Relaxed structures from a DFT study of CH3C(O)NC adsorbed on Ni(111)

They can include metastable forms and reference structures, such as a clean host or a free molecule. Learned potentials proposed many of the starting structures, and made any amorphous part.

A slab (C3H3NNi64O, net moment 38.3 μB), relaxed in rev-vdW-DF2 with the first 32 atoms held:
72
Lattice="9.8909 0 0 -4.9455 8.5658 0 0 0 25" pbc="T T F"
Ni 0 0 6
Ni 2.473 0 6
Ni 4.946 0 6
Ni 7.418 0 6
Ni -1.236 2.141 6
Ni 1.236 2.141 6
Ni 3.709 2.141 6
Ni 6.182 2.141 6
Ni -2.473 4.283 6
Ni 0 4.283 6
Ni 2.473 4.283 6
Ni 4.946 4.283 6
Ni -3.709 6.424 6
Ni -1.236 6.424 6
Ni 1.236 6.424 6
Ni 3.709 6.424 6
Ni 0 1.428 8.019
Ni 2.473 1.428 8.019
Ni 4.946 1.428 8.019
Ni 7.418 1.428 8.019
Ni -1.236 3.569 8.019
Ni 1.236 3.569 8.019
Ni 3.709 3.569 8.019
Ni 6.182 3.569 8.019
Ni -2.473 5.71 8.019
Ni 0 5.71 8.019
Ni 2.473 5.71 8.019
Ni 4.946 5.71 8.019
Ni -3.709 7.852 8.019
Ni -1.236 7.852 8.019
Ni 1.236 7.852 8.019
Ni 3.709 7.852 8.019
Ni 3.719 0.712 10.029
Ni 6.2 0.708 10.049
Ni 8.658 0.711 10.007
Ni 4.945 2.85 10.025
Ni 7.417 2.854 10.013
Ni -1.23 4.989 10.026
Ni 1.244 4.998 10.03
Ni 3.709 4.992 10.026
Ni 6.184 4.992 10.024
Ni -2.471 7.138 10.025
Ni 0.009 7.138 10.031
Ni 2.483 7.149 10.049
Ni 4.949 7.13 10.014
Ni 1.244 0.727 10.056
Ni 0.02 2.844 10.057
Ni 2.461 2.842 10.068
Ni 3.728 2.134 12.024
Ni 6.162 2.158 12.021
Ni 8.633 2.17 12.022
Ni -2.471 4.29 12.021
Ni 0.001 4.308 12.017
Ni 2.48 4.294 12.023
Ni 4.951 4.28 12.025
Ni -3.696 6.414 12.019
Ni -1.226 6.423 12.027
Ni 1.247 6.435 12.033
Ni 3.72 6.391 12.022
Ni -2.444 8.543 12.017
Ni 4.964 8.526 12.02
Ni 0.019 8.56 12.034
Ni 7.441 0.005 12.171
Ni 1.248 2.141 12.213
C 8.76 0.769 13.279
O 1.182 2.099 14.148
N 9.084 0.954 14.513
C 0.304 1.604 14.925
C 0.494 1.78 16.399
H 1.562 1.829 16.64
H 0.034 2.735 16.703
H 0 0.974 16.954

A slab (C3H3NNi64O, net moment 38.3 μB), relaxed in rev-vdW-DF2 with the first 32 atoms held:
72
Lattice="9.8909 0 0 -4.9455 8.5658 0 0 0 25" pbc="T T F"
Ni 0 0 6
Ni 2.473 0 6
Ni 4.946 0 6
Ni 7.418 0 6
Ni -1.236 2.141 6
Ni 1.236 2.141 6
Ni 3.709 2.141 6
Ni 6.182 2.141 6
Ni -2.473 4.283 6
Ni 0 4.283 6
Ni 2.473 4.283 6
Ni 4.946 4.283 6
Ni -3.709 6.424 6
Ni -1.236 6.424 6
Ni 1.236 6.424 6
Ni 3.709 6.424 6
Ni 0 1.428 8.019
Ni 2.473 1.428 8.019
Ni 4.946 1.428 8.019
Ni 7.418 1.428 8.019
Ni -1.236 3.569 8.019
Ni 1.236 3.569 8.019
Ni 3.709 3.569 8.019
Ni 6.182 3.569 8.019
Ni -2.473 5.71 8.019
Ni 0 5.71 8.019
Ni 2.473 5.71 8.019
Ni 4.946 5.71 8.019
Ni -3.709 7.852 8.019
Ni -1.236 7.852 8.019
Ni 1.236 7.852 8.019
Ni 3.709 7.852 8.019
Ni 1.246 0.714 10.028
Ni 3.707 0.71 10.028
Ni 6.182 0.709 10.026
Ni 8.66 0.708 10.028
Ni 0.008 2.855 10.029
Ni 4.949 2.851 10.017
Ni 7.421 2.854 10.027
Ni -1.225 4.997 10.028
Ni 3.706 4.99 10.037
Ni 6.19 5.001 10.026
Ni 0.001 7.131 10.028
Ni 2.474 7.136 10.017
Ni 4.958 7.135 10.026
Ni 2.483 2.874 10.066
Ni 1.262 4.988 10.066
Ni -2.481 7.127 10.051
Ni 0.009 0.032 12.024
Ni 7.418 0.006 12.02
Ni -1.231 2.138 12.027
Ni 1.239 2.131 12.023
Ni 3.731 2.121 12.014
Ni 6.194 2.131 12.02
Ni -2.434 4.266 12.023
Ni -0.003 4.281 12.024
Ni 4.992 4.254 12.03
Ni -1.24 6.421 12.031
Ni 1.233 6.446 12.014
Ni 3.713 6.469 12.028
Ni -2.472 8.555 12.031
Ni 0.001 8.562 12.027
Ni 2.475 4.279 12.213
Ni 6.174 6.414 12.178
C 4.856 5.653 13.287
O 2.545 4.317 14.148
N 4.529 5.465 14.521
C 3.418 4.816 14.929
C 3.208 4.649 16.402
H 2.151 4.808 16.649
H 3.458 3.613 16.681
H 3.849 5.332 16.969

A slab (C3H3NNi64O, net moment 38.5 μB), relaxed in rev-vdW-DF2 with the first 32 atoms held:
72
Lattice="9.8909 0 0 -4.9455 8.5658 0 0 0 25" pbc="T T F"
Ni 0 0 6
Ni 2.473 0 6
Ni 4.946 0 6
Ni 7.418 0 6
Ni -1.236 2.141 6
Ni 1.236 2.141 6
Ni 3.709 2.141 6
Ni 6.182 2.141 6
Ni -2.473 4.283 6
Ni 0 4.283 6
Ni 2.473 4.283 6
Ni 4.946 4.283 6
Ni -3.709 6.424 6
Ni -1.236 6.424 6
Ni 1.236 6.424 6
Ni 3.709 6.424 6
Ni 0 1.428 8.019
Ni 2.473 1.428 8.019
Ni 4.946 1.428 8.019
Ni 7.418 1.428 8.019
Ni -1.236 3.569 8.019
Ni 1.236 3.569 8.019
Ni 3.709 3.569 8.019
Ni 6.182 3.569 8.019
Ni -2.473 5.71 8.019
Ni 0 5.71 8.019
Ni 2.473 5.71 8.019
Ni 4.946 5.71 8.019
Ni -3.709 7.852 8.019
Ni -1.236 7.852 8.019
Ni 1.236 7.852 8.019
Ni 3.709 7.852 8.019
Ni 1.237 0.713 10.022
Ni 3.719 0.713 10.022
Ni -0.001 2.846 10.03
Ni 4.955 2.847 10.031
Ni 2.478 2.85 10.024
Ni 7.422 2.852 10.023
Ni -1.232 4.989 10.031
Ni 1.241 4.993 10.028
Ni 3.713 4.993 10.028
Ni 6.186 4.99 10.031
Ni -2.468 7.136 10.027
Ni 0.008 7.136 10.025
Ni 2.478 7.144 10.047
Ni 4.947 7.135 10.026
Ni 6.203 0.704 10.065
Ni 8.645 0.703 10.065
Ni 1.241 2.137 12.021
Ni 3.713 2.139 12.022
Ni -2.468 4.313 12.034
Ni 0.01 4.277 12.022
Ni 2.478 4.269 12.022
Ni 4.945 4.279 12.022
Ni -3.697 6.42 12.026
Ni -1.236 6.42 12.026
Ni 1.221 6.399 12.015
Ni 3.736 6.399 12.017
Ni -4.896 8.551 12.012
Ni -2.466 8.565 12.024
Ni -0.036 8.553 12.012
Ni -1.217 2.164 12.093
Ni 6.174 2.164 12.089
Ni 2.478 8.518 12.234
C 7.422 1.647 13.332
O 2.502 7.766 14.077
N 7.432 1.417 14.612
C 7.443 0.126 14.971
C 2.501 8.297 16.411
H 1.617 7.679 16.623
H 3.386 7.677 16.619
H 7.448 0.614 17.058
